Relaxed structures: amorphous SiO2/HfO2 with an oxide layer of 75% Sn and 25% B

Each slab has the added oxide between SiO2 below and HfO2 above. Learned potentials melted, quenched and relaxed it. DFT then relaxed only its middle, for up to 12 steps.

A slab (B2Hf24O111Si24Sn6), relaxed in r2SCAN:
167
Lattice="10.5 0 0 0 10.5 0 0 0 29" pbc="T T F"
O 7.487 4.775 5.128
O 4.785 4.361 5.237
O 6.222 2.207 5.4
O 2.153 3.563 5.597
O 9.976 4.324 5.561
O 9.567 6.902 5.593
Si 6.265 3.812 5.686
O 1.538 8.068 5.813
O 0.274 1.742 5.886
Si 8.825 5.439 5.89
O 9.984 9.557 5.982
O 6.051 10.086 5.96
O 8.296 1.01 6.053
Si 0.625 3.317 6.131
Si 3.409 4.463 6.12
O 2.889 5.972 6.141
O 4.306 8.141 6.217
Si 10.488 8.053 6.331
Si 6.728 1.001 6.383
Si 9.77 0.587 6.474
Si 2.859 7.511 6.581
Si 5.507 8.925 6.963
O 6.395 3.799 7.306
O 8.242 5.737 7.377
O 6.797 7.999 7.401
O 0.604 3.731 7.685
O 3.838 4.085 7.654
O 6.477 1.127 8.011
O 0.049 7.833 7.982
O 9.853 0.628 8.081
Si 7.15 6.618 8.194
O 2.609 7.785 8.165
Si 5.287 4.387 8.316
O 4.895 9.647 8.281
O 5.663 5.964 8.382
Si 1.276 8.123 9.007
Si 5.544 0.364 9.121
Si 1.062 3.432 9.24
Si 0.162 0.457 9.438
O 1.224 9.718 9.37
O 2.638 3.444 9.608
O 0.764 1.919 9.711
O 4.362 1.295 9.754
O 5.251 3.712 9.769
O 7.562 6.869 9.767
O 0.329 4.591 10.11
O 7.183 9.207 10.116
Si 3.975 2.795 10.221
O 1.218 7.104 10.247
O 6.364 10.367 10.481
O 9.65 0.211 10.649
Si 6.922 7.776 10.994
Si 0.826 5.787 11.117
O 5.423 7.98 11.533
O 3.798 2.978 11.825
O 2.094 5.117 11.894
Si 9.898 10.167 12.128
O 4.714 5.403 12.244
O 10.231 6.22 12.203
O 0.765 9.267 12.165
O 7.458 6.868 12.368
O 8.755 9.067 12.389
Si 3.419 4.428 12.486
O 2.916 7.731 12.632
O 9.99 0.918 13.148
Sn 7.002 4.771 13.061
Sn 4.74 7.193 13.225
Si 1.79 8.669 13.238
Sn 9.171 7.405 13.417
O 2.377 9.985 13.952
O 3.204 4.244 14.077
O 6.89 0.588 14.188
O 4.532 0.969 14.159
O 0.804 7.778 14.312
B 5.808 1.463 14.362
O 5.676 8.662 14.434
O 8.798 5.662 14.461
O 5.705 5.66 14.615
Si 3.056 0.686 14.732
O 5.967 2.767 14.736
O 9.835 3.554 14.73
Sn 0.082 1.752 14.785
O 2.049 1.921 14.835
Si 7.053 9.561 14.793
O 8.324 8.612 14.858
B 9.757 4.868 15.033
O 3.463 7.702 15.179
Sn 4.603 4.126 15.502
Sn 1.826 6.639 15.678
O 0.131 5.494 15.976
O 3.384 0.052 16.234
O 10.172 0.536 16.194
Hf 4.645 8.913 16.268
O 3.233 5.365 16.388
O 6.531 9.864 16.355
O 4.514 3.028 17.277
O 1.594 7.059 17.662
O 8.922 4.037 17.845
O 4.544 7.626 17.759
O 8.477 1.485 18.025
O 1.427 1.763 17.96
O 8.562 9.44 18.097
O 1.469 9.702 18.08
Hf 6.96 0.236 18.224
Hf 10.24 0.459 18.185
Hf 10.18 5.492 18.191
O 4.903 10.125 18.191
Hf 2.993 0.54 18.264
O 1.516 4.592 18.271
O 5.364 5.255 18.29
O 8.108 6.426 18.325
Hf 3.261 5.833 18.382
Si 6.725 5.843 18.979
Hf 4.975 3.259 19.254
O 6.506 1.982 19.35
Hf 8.54 2.98 19.449
O 10.243 7.118 19.506
Hf 1.396 8.331 19.53
O 3.377 2.011 19.594
Hf 1.478 3.076 19.552
Hf 8.484 8.181 19.595
Hf 4.821 8.55 19.584
O 10.256 1.89 19.759
O 3.151 7.246 19.838
O 6.436 7.187 19.851
O 10.184 4.434 20.017
O 3.353 4.5 19.967
O 6.948 4.528 19.956
O 10.219 9.615 20.017
O 6.752 9.669 19.962
O 3.142 9.785 19.996
O 1.48 3.298 21.663
O 4.982 3.295 21.662
O 8.477 3.297 21.661
O 1.484 8.548 21.668
O 4.977 8.546 21.661
O 8.479 8.546 21.664
O 1.479 0.576 21.86
O 4.978 0.575 21.86
O 8.479 0.573 21.858
O 1.48 5.826 21.858
O 4.98 5.824 21.856
O 8.48 5.825 21.858
Hf 3.229 4.712 22.144
Hf 6.729 4.712 22.145
Hf 10.229 4.713 22.145
Hf 3.228 9.961 22.149
Hf 6.727 9.962 22.146
Hf 10.229 9.963 22.149
Hf 1.479 2.049 23.248
Hf 4.979 2.049 23.249
Hf 8.478 2.05 23.246
Hf 4.98 7.298 23.246
Hf 8.48 7.298 23.249
Hf 1.481 7.297 23.25
O 3.23 3.344 23.62
O 6.729 3.346 23.622
O 10.226 3.345 23.619
O 3.232 8.593 23.626
O 6.727 8.595 23.621
O 10.228 8.594 23.624
O 3.227 0.902 23.675
O 6.729 0.903 23.671
O 10.228 0.904 23.673
O 3.231 6.151 23.671
O 6.73 6.153 23.67
O 10.23 6.152 23.672

A slab (B2Hf24O111Si24Sn6), relaxed in r2SCAN:
167
Lattice="10.5 0 0 0 10.5 0 0 0 29" pbc="T T F"
O 8.751 1.072 5.2
O 0.899 1.515 5.317
O 9.747 3.645 5.408
O 7.981 8.925 5.478
O 6.188 0.344 5.678
O 3.649 1.097 5.732
O 9.071 6.394 5.684
Si 9.928 2.061 5.788
Si 7.746 10.481 5.918
O 7.373 4.471 6.057
Si 8.949 4.845 6.189
Si 2.13 1.106 6.316
Si 8.864 7.868 6.359
O 10.311 8.581 6.438
Si 5.07 1.144 6.53
O 5.533 2.681 6.697
O 1.906 10.106 6.892
Si 6.373 3.944 7.207
O 9.815 1.931 7.417
O 2.064 2.247 7.449
O 8.029 0.079 7.523
O 5.334 5.141 7.548
Si 0.784 9.171 7.575
O 9.45 4.824 7.746
O 8.181 7.773 7.844
O 4.922 0.519 8.03
O 1.421 7.861 8.261
Si 9.256 0.728 8.356
O 7.304 3.575 8.501
O 10.433 10.126 8.587
O 3.167 4.187 8.697
Si 4.35 5.271 8.817
Si 2.384 2.801 8.912
O 3.718 6.763 8.896
Si 8.519 4.529 9.066
Si 2.272 7.218 9.429
Si 8.162 7.505 9.447
Si 4.688 0.961 9.612
O 0.99 2.892 9.635
O 7.879 5.923 9.609
O 8.689 1.22 9.74
O 3.3 1.764 9.718
O 1.474 5.965 10.12
O 5.858 1.937 10.208
O 9.551 7.903 10.232
O 9.319 3.91 10.325
O 5.009 4.983 10.253
O 7.067 8.389 10.312
O 2.435 8.407 10.499
O 4.526 10.308 10.758
Si 0.131 3.162 10.937
Si 8.84 1.167 11.335
O 10.308 1.747 11.679
Si 6.281 2.301 11.743
Si 1.167 5.654 11.7
Si 9.828 7.749 11.843
Si 7.362 8.942 11.825
O 8.344 10.226 11.814
Si 5.013 4.947 11.867
O 7.856 2.204 12.014
O 0.998 4.074 11.956
O 10.216 6.221 12.125
Si 2.187 8.2 12.072
O 6.083 3.804 12.233
O 0.615 8.686 12.288
O 5.54 6.386 12.361
Si 4.586 10.365 12.404
O 3.641 4.364 12.549
O 2.246 6.616 12.452
O 8.387 7.934 12.612
O 5.593 1.201 12.71
O 3.611 8.717 12.697
O 5.964 9.213 12.678
O 3.356 0.486 13.321
Sn 4.998 7.594 13.791
Sn 3.343 4.152 14.496
O 1.473 5.309 14.716
O 4.039 6.143 14.742
O 1.175 7.996 14.929
O 2.488 2.36 15.145
O 6.523 7.825 15.094
O 9.54 5.543 15.208
Sn 3.003 0.279 15.257
O 5.117 3.448 15.298
B 0.309 4.933 15.318
O 8.171 2.66 15.359
O 3.772 8.8 15.367
B 0.39 8.958 15.409
O 5.41 0.205 15.485
Sn 6.382 1.896 15.516
O 0.867 10.239 15.665
O 9.551 8.766 15.876
Hf 2.549 6.937 15.962
Hf 8.182 7.074 16.098
O 0.285 3.85 16.197
O 3.142 4.567 16.53
O 6.987 5.271 16.639
Sn 8.747 4.112 16.652
Hf 5.494 8.906 16.774
Hf 2.05 2.789 17.126
O 2.958 0.86 17.201
O 4.175 7.437 17.342
O 6.157 2.48 17.401
Hf 5.13 4.252 17.395
Hf 9.792 10.406 17.381
O 1.328 6.841 17.451
O 7.095 7.819 17.627
O 8.051 0.672 17.703
O 9.116 6.165 17.715
O 0.41 1.563 17.838
O 5.232 10.049 18.262
O 3.739 2.912 18.424
O 8.929 3.408 18.488
O 10.228 9.009 18.639
O 1.309 4.04 18.873
O 4.007 5.329 18.87
Hf 0.128 7.132 18.996
Hf 7.194 2.124 19.121
O 6.493 4.301 19.066
Hf 3.775 0.492 19.205
Hf 7.24 6.197 19.153
Sn 3.687 7.385 19.306
O 2.96 9.211 19.341
Hf 0.055 2.542 19.558
Hf 3.009 4.048 19.937
O 5.447 1.546 20.012
O 2.024 1.848 20.041
O 1.933 6.636 20.029
O 5.57 7.058 19.974
O 8.92 1.546 20.084
O 8.905 6.708 20.07
O 0.181 0.102 21.671
O 3.682 0.097 21.669
O 7.186 0.096 21.67
O 3.681 5.345 21.674
O 7.182 5.346 21.672
O 0.189 5.353 21.677
O 0.184 2.63 21.863
O 3.683 2.623 21.866
O 7.186 2.622 21.865
O 0.185 7.878 21.865
O 3.684 7.872 21.868
O 7.185 7.872 21.866
Hf 1.932 1.511 22.152
Hf 5.433 1.51 22.153
Hf 8.936 1.51 22.155
Hf 1.934 6.76 22.16
Hf 5.434 6.759 22.157
Hf 8.936 6.761 22.156
Hf 0.185 4.096 23.257
Hf 3.683 4.094 23.257
Hf 7.185 4.094 23.255
Hf 0.185 9.348 23.256
Hf 3.685 9.346 23.254
Hf 7.186 9.345 23.255
O 1.932 0.14 23.624
O 5.434 0.138 23.626
O 8.932 0.139 23.63
O 1.934 5.389 23.636
O 5.432 5.387 23.63
O 8.931 5.388 23.627
O 1.932 2.946 23.681
O 5.434 2.946 23.68
O 8.936 2.947 23.683
O 1.934 8.2 23.684
O 5.435 8.197 23.68
O 8.936 8.197 23.683

A slab (B2Hf24O111Si24Sn6), relaxed in r2SCAN:
167
Lattice="10.5 0 0 0 10.5 0 0 0 30" pbc="T T F"
O 8.5 3.417 5.312
O 6.526 1.433 5.83
Si 7.221 2.867 6.231
O 3.839 0.305 6.4
O 5.876 3.805 6.444
Si 9.366 3.855 6.701
Si 5.399 0.698 6.796
O 0.466 3.497 6.921
O 9.153 5.465 6.854
O 6.089 9.77 7.064
O 1.533 9.385 7.251
Si 2.679 0.043 7.547
O 3.312 3.668 7.544
O 8.234 2.994 7.583
O 7.688 7.738 7.642
O 1.906 1.447 7.779
Si 1.785 3.06 7.846
Si 4.943 3.433 7.755
O 5.182 1.82 7.987
Si 8.811 6.591 7.974
O 10.291 7.312 8.167
Si 6.584 8.789 8.231
Si 1.046 8.331 8.43
O 5.672 4.279 8.934
O 2.461 7.602 8.873
O 5.242 8.067 8.854
O 3.459 9.999 8.893
O 8.081 5.749 9.172
O 1.367 3.552 9.343
O 7.314 9.8 9.28
Si 3.756 8.474 9.425
O 0.505 9.265 9.644
Si 6.974 4.707 9.873
O 7.567 3.314 10.494
O 8.332 0.817 10.791
Si 7.814 9.789 10.754
Si 1.086 3.73 10.923
O 8.873 8.583 10.933
O 3.787 8.654 11.036
O 10.31 4.735 11.095
Si 10.431 8.972 11.125
O 6.502 5.504 11.207
O 0.809 2.193 11.297
Si 7.743 2.128 11.568
O 6.644 9.48 11.784
O 0.575 7.697 11.903
O 2.155 4.375 12.025
O 10.356 10.33 11.989
Si 10.359 1.425 12.331
O 6.424 1.565 12.348
O 9.032 2.331 12.55
Sn 10.189 6.067 12.5
Si 3.68 9.063 12.618
Si 6.867 5.56 12.795
O 2.261 9.825 12.892
Si 6.286 0.043 12.956
O 8.349 6.294 13.025
O 4.751 10.153 13.227
O 6.983 4.022 13.386
O 3.688 7.709 13.432
O 5.779 6.471 13.515
Si 2.34 4.652 13.646
O 0.601 1.364 13.746
Si 1.495 0.058 14.106
O 0.856 5.486 14.1
O 3.618 5.472 14.092
B 4.453 6.692 14.051
O 7.434 10.342 14.081
O 2.303 3.279 14.451
O 0.42 9.592 14.867
Si 7.157 3.624 14.993
O 2.562 0.68 15.144
O 8.473 2.719 15.32
Hf 8.59 9.345 15.339
O 5.85 2.816 15.517
O 4.743 7.152 15.493
O 7.345 5.109 15.605
Si 2.369 2.219 15.684
O 9.733 7.645 15.955
O 7.096 8.457 16.105
B 5.042 2.049 16.321
Hf 0.366 6.009 16.283
O 0.982 2.276 16.511
O 3.735 2.461 16.501
Sn 6.584 6.632 16.488
O 1.781 7.608 16.478
O 9.315 10.427 16.848
Sn 9.616 2.669 16.936
O 9.481 4.719 16.937
Sn 0.624 9.198 16.87
O 5.47 0.92 16.974
O 2.085 5.195 16.994
Sn 3.512 6.764 17.005
O 5.15 5.491 17.3
O 2.034 10.055 17.871
O 4.302 8.384 18.288
O 8.462 1.901 18.381
O 7.491 6.668 18.364
Hf 5.285 10.218 18.526
O 0.185 6.225 18.613
O 10.171 8.755 18.618
O 0.145 3.576 18.781
O 7.142 9.433 18.841
O 7.068 4.086 18.882
O 3.593 3.616 19.041
Hf 8.861 5.155 18.99
O 3.467 6.152 18.985
Hf 8.946 10.413 19.058
O 0.341 0.685 19.202
Sn 5.225 4.907 19.192
Hf 1.791 4.966 19.191
O 3.586 0.431 19.357
Si 1.925 0.084 19.453
O 5.756 1.325 19.859
Hf 7.155 7.847 20.193
Hf 7.309 2.547 20.266
Hf 0.078 7.661 20.263
Hf 3.712 7.738 20.272
Hf 3.861 2.196 20.387
Hf 0.114 2.362 20.403
O 5.513 6.537 20.371
O 8.853 6.559 20.471
O 1.901 9.212 20.481
O 1.965 1.37 20.649
O 1.804 6.632 20.568
O 8.809 1.236 20.709
O 8.949 3.882 20.713
O 5.332 9.049 20.701
O 5.44 3.696 20.837
O 1.691 3.87 20.84
O 8.898 9.085 20.753
O 0.141 2.711 22.416
O 3.638 2.704 22.418
O 7.135 2.708 22.42
O 0.139 7.961 22.417
O 3.64 7.955 22.409
O 7.139 7.959 22.413
O 0.138 5.238 22.614
O 3.639 5.23 22.605
O 7.141 5.234 22.608
O 0.141 10.487 22.603
O 3.641 10.482 22.611
O 7.141 10.487 22.606
Hf 1.886 4.119 22.9
Hf 5.389 4.115 22.899
Hf 8.89 4.121 22.901
Hf 1.89 9.37 22.895
Hf 5.391 9.369 22.895
Hf 8.891 9.37 22.896
Hf 0.141 1.454 23.998
Hf 3.64 1.453 24.002
Hf 7.141 1.452 24.001
Hf 0.14 6.708 24.002
Hf 3.641 6.703 23.993
Hf 7.14 6.706 23.996
O 1.889 0.304 24.424
O 5.393 0.306 24.423
O 8.891 0.305 24.424
O 1.886 2.746 24.374
O 5.385 2.748 24.378
O 8.892 2.746 24.371
O 1.892 5.557 24.425
O 5.39 5.556 24.419
O 8.888 5.558 24.43
O 1.892 7.998 24.368
O 5.389 7.998 24.367
O 8.889 8 24.369

A slab (B2Hf24O111Si24Sn6), relaxed in r2SCAN:
167
Lattice="10.5 0 0 0 10.5 0 0 0 29" pbc="T T F"
O 1.021 2.878 5.247
O 8.848 3.365 5.227
O 9.662 0.844 5.378
O 3.728 3.622 5.413
O 1.872 5.429 5.434
O 8.934 8.699 5.375
O 8.555 5.945 5.457
O 5.6 1.878 5.715
O 6.349 4.383 5.709
Si 10.038 2.383 5.767
Si 2.183 3.877 5.843
Si 7.954 4.515 5.973
O 3.03 7.819 6.061
Si 8.817 10.15 6.11
Si 5.149 3.364 6.161
Si 9.135 7.288 6.176
O 4.617 9.996 6.23
O 7.244 10.468 6.226
Si 1.817 6.752 6.389
O 0.26 7.228 6.354
Si 5.798 0.552 6.606
Si 4.233 8.568 6.896
O 5.679 7.827 7.091
O 10.024 2.492 7.395
O 2.139 3.711 7.464
O 8.223 7.359 7.535
O 8.171 4.303 7.589
O 9.385 9.998 7.611
O 4.959 3.397 7.789
O 2.187 6.271 7.901
O 5.723 0.973 8.188
Si 9.48 3.697 8.337
Si 6.803 7.678 8.26
O 0.044 4.913 8.44
O 3.749 8.803 8.41
O 1.15 9.013 8.408
Si 1.66 4.864 8.496
Si 5.089 2.265 8.942
Si 10.202 9.527 8.892
O 6.35 6.424 9.172
Si 2.437 8.703 9.378
O 7.103 8.8 9.445
O 3.756 1.718 9.677
O 9.611 8.308 9.727
O 9.016 3.163 9.777
O 10.335 0.28 9.943
O 6.005 2.966 10.054
O 1.923 4.732 10.075
O 4.222 5.546 10.314
O 2.362 7.384 10.36
O 2.473 9.959 10.37
Si 5.6 6.318 10.586
Si 8.274 8.596 10.586
Si 3.362 0.699 10.881
Si 2.75 5.878 10.873
O 5.16 7.742 11.235
Si 8.949 3.243 11.383
O 8.249 7.211 11.43
Si 9.872 0.353 11.506
Si 6.126 3.64 11.507
O 6.432 5.261 11.502
O 8.493 9.94 11.489
O 4.689 10.429 11.483
O 9.434 4.717 11.84
O 2.522 1.554 11.945
O 9.812 1.967 11.919
O 7.508 3.016 12.077
Si 4.829 8.991 12.226
Si 9.311 6.291 12.264
O 0.342 6.783 12.382
O 4.872 3.402 12.452
O 2.754 5.524 12.493
O 0.36 10.337 12.674
O 3.444 8.742 13.101
O 6.093 8.972 13.226
Sn 1.475 1.225 13.571
O 8.799 6.447 13.79
Sn 1.456 6.194 13.925
Hf 4.057 4.118 14.084
B 2.564 8.993 14.136
O 2.849 2.494 14.458
O 5.498 5.585 14.487
B 5.659 9.264 14.512
O 1.727 8.043 14.626
Sn 7.427 5.576 14.736
O 2.476 10.3 14.721
O 5.394 0.046 14.81
O 0.307 1.705 15.165
O 2.999 5.573 15.205
O 5.197 3.018 15.32
O 8.004 3.792 15.301
O 5.322 8.25 15.318
O 0.427 5.064 15.372
Hf 4.165 1.284 15.657
Sn 9.828 3.261 16.169
O 7.189 6.529 16.435
Hf 4.921 6.674 16.358
Hf 6.595 3.032 16.904
Hf 1.117 0.701 17.029
O 8.341 1.994 17.009
Hf 1.419 6.198 17.065
O 3.128 7.261 17.066
O 3.035 1.156 17.248
O 5.545 1.368 17.218
O 10.164 7.216 17.225
O 5.352 4.813 17.339
O 9.881 10.309 17.562
O 0.398 2.41 17.726
O 9.216 4.558 17.66
O 5.253 8.034 18.032
Sn 8.391 6.381 18.059
O 1.558 4.696 18.213
O 1.706 9.611 18.265
O 8.224 8.284 18.631
Hf 8.688 1.005 18.834
Hf 10.436 8.621 18.804
O 6.554 2.96 18.926
Sn 3.251 8.195 18.895
O 1.494 7.253 19.023
O 6.879 0.052 19.249
Hf 5.137 1.254 19.224
Hf 10.494 4.284 19.337
Hf 5.314 4.759 19.38
O 6.802 6.196 19.36
Hf 6.452 8.45 19.509
O 9.584 6.086 19.723
O 4.298 9.801 19.744
O 9.325 2.713 19.808
O 4.192 2.935 19.81
O 4.092 6.369 19.798
O 9.507 10.029 19.925
O 0.21 1.124 21.445
O 0.211 4.619 21.448
O 0.211 8.124 21.447
O 5.463 1.127 21.464
O 5.461 4.625 21.463
O 5.464 8.121 21.463
O 8.182 1.12 21.648
O 8.182 4.621 21.642
O 8.183 8.12 21.639
O 2.935 1.123 21.651
O 2.937 4.619 21.654
O 2.938 8.124 21.653
Hf 4.053 2.871 21.95
Hf 9.3 2.871 21.927
Hf 4.054 6.372 21.947
Hf 9.301 6.37 21.926
Hf 4.051 9.873 21.946
Hf 9.299 9.87 21.925
Hf 1.458 1.12 23.035
Hf 6.718 1.119 23.046
Hf 1.463 4.618 23.036
Hf 6.718 4.62 23.043
Hf 1.462 8.121 23.034
Hf 6.72 8.118 23.041
O 0.168 2.87 23.401
O 5.424 2.875 23.423
O 0.169 6.372 23.401
O 5.423 6.372 23.423
O 0.166 9.876 23.4
O 5.422 9.873 23.418
O 2.61 2.868 23.471
O 7.866 2.872 23.459
O 2.609 6.371 23.463
O 7.867 6.37 23.457
O 2.608 9.871 23.467
O 7.866 9.865 23.46

A slab (B2Hf24O111Si24Sn6), relaxed in r2SCAN:
167
Lattice="10.5 0 0 0 10.5 0 0 0 29" pbc="T T F"
O 0.058 4.29 5.063
O 0.013 8.662 5.055
O 8.322 10.027 5.134
O 9.067 2.102 5.172
O 1.52 6.485 5.306
O 8.272 7.332 5.329
O 2.605 4.09 5.428
O 2.578 8.879 5.395
O 6.614 1.457 5.453
O 8.034 4.657 5.525
Si 9.26 3.594 5.732
Si 9.034 8.709 5.705
Si 8.101 0.973 5.808
Si 1.323 4.971 5.803
Si 1.286 8.006 5.784
O 4.821 10.1 5.818
O 4.25 2.17 5.912
O 4.728 7.453 5.949
Si 3.943 8.838 6.245
Si 5.319 1.043 6.308
Si 3.852 3.66 6.341
O 4.949 4.838 6.251
Si 8.076 6.075 6.332
Si 5.199 6.271 6.955
O 6.773 6.34 7.216
O 9.481 3.463 7.349
O 9.126 8.83 7.329
O 8.233 0.871 7.431
O 1.112 4.947 7.431
O 9.29 6.03 7.414
O 1.049 8.034 7.396
O 3.565 8.89 7.824
O 5.707 0.946 7.899
O 3.523 3.583 7.901
Si 10.117 4.784 8.053
Si 10.39 8.672 8.332
O 4.507 6.543 8.403
Si 7.152 0.854 8.65
O 1.491 1.993 8.678
O 0.354 10.115 8.922
Si 2.777 2.908 9.137
Si 3.958 7.91 9.053
O 7.428 2.214 9.499
O 10.059 4.794 9.633
O 10.057 7.731 9.592
O 7.306 10.076 9.602
Si 0.692 0.973 9.717
O 5.126 8.681 9.827
O 2.242 4.144 10.034
O 3.707 2.006 10.166
O 2.871 7.553 10.172
O 9.841 1.639 10.321
O 7.523 7.62 10.343
Si 6.554 8.907 10.435
Si 8.394 2.218 10.809
Si 9.065 7.696 10.86
O 1.662 0.736 11.022
Si 9.758 4.824 11.21
O 8.629 3.702 11.46
Si 2.973 1.542 11.569
Si 2.175 4.324 11.629
O 9.307 6.311 11.698
Si 2.859 7.21 11.772
O 9.292 8.969 11.819
O 7.587 1.329 11.87
O 0.625 4.596 12.048
O 3.069 5.593 12.049
O 6.403 9.323 12.011
O 1.374 7.57 12.242
O 2.605 2.938 12.34
O 3.806 0.66 12.637
O 3.994 7.952 12.617
Sn 8.14 10.213 12.803
O 6.378 6.527 13.29
O 9.403 0.937 13.734
Sn 5.499 8.397 13.763
Hf 0.518 6.926 13.89
B 4.074 0.611 13.998
B 6.775 5.574 14.009
O 7.365 9.092 14.33
O 9.918 5.4 14.438
O 4.776 10.088 14.549
O 10.046 8.353 14.712
O 3.627 1.611 14.842
O 7.191 4.646 14.768
O 2.06 6.676 15.05
O 4.096 4.181 15.205
Sn 9.284 1.617 15.519
O 5.04 7.268 15.662
Hf 8.697 9.017 15.933
Si 3.825 2.752 15.964
Sn 8.836 5.21 16.013
Sn 3.557 5.897 15.979
O 7.941 7.048 16.13
O 10.349 0.106 16.185
O 7.75 0.529 16.193
O 9.661 3.348 16.334
O 5.137 2.36 16.94
O 2.493 2.999 16.869
Hf 6.301 6.984 17.401
O 6.995 8.98 17.443
O 7.533 5.022 17.61
O 4.923 5.32 17.599
O 10.231 5.622 17.632
Hf 6.229 0.392 17.716
O 2.354 5.732 17.702
O 9.79 8.554 17.708
O 1.962 8.696 17.847
Hf 0.986 3.744 17.982
Hf 0.586 10.323 18.031
O 0.357 1.852 18.19
O 4.387 10.35 18.188
O 7.342 2.055 18.321
Hf 6.107 3.679 18.262
Sn 0.847 7.135 18.366
O 4.543 7.411 18.894
O 7.392 7.055 19.099
O 9.769 3.807 19.23
O 9.491 10.496 19.226
Hf 3.418 9.092 19.272
Hf 9.064 1.973 19.396
Hf 3.684 5.528 19.421
Hf 8.287 8.854 19.36
Hf 8.775 5.556 19.578
O 6.77 10.281 19.599
O 1.715 0.03 19.689
O 4.775 3.8 19.692
O 1.953 4.132 19.773
O 9.994 7.314 19.875
O 7.275 4.135 20.066
O 2.158 6.937 20.107
O 8.029 1.527 21.042
O 0.085 1.921 21.114
O 3.178 9.543 21.225
O 10.307 5.179 21.306
O 8.091 6.257 21.349
O 8.263 9.087 21.405
O 4.674 5.471 21.465
O 5.578 8.845 21.546
Hf 1.467 0.294 21.746
Hf 1.181 3.64 21.711
Hf 6.165 3.952 21.732
Hf 6.607 0.191 21.814
O 5.471 2.03 21.887
Hf 1.073 6.901 21.968
O 0.615 8.87 22.083
O 2.494 2.19 22.238
Hf 6.745 7.374 22.494
Hf 9.165 1.876 22.657
O 2.109 5.096 22.717
O 7.798 3.371 22.778
Hf 8.954 5.184 22.874
Hf 3.953 9.011 22.949
Hf 9.338 9.154 23.115
O 6.675 5.447 23.18
O 2.657 7.424 23.175
O 7.987 0.332 23.322
O 10.486 0.426 23.267
Hf 4.08 1.781 23.32
O 10.261 3.564 23.299
Hf 3.963 5.684 23.28
O 5.271 0.091 23.44
O 10.037 6.843 23.36
O 2.758 0.073 23.479
O 5.042 7.397 23.713
O 4.411 3.731 23.794
O 7.804 8.132 23.887
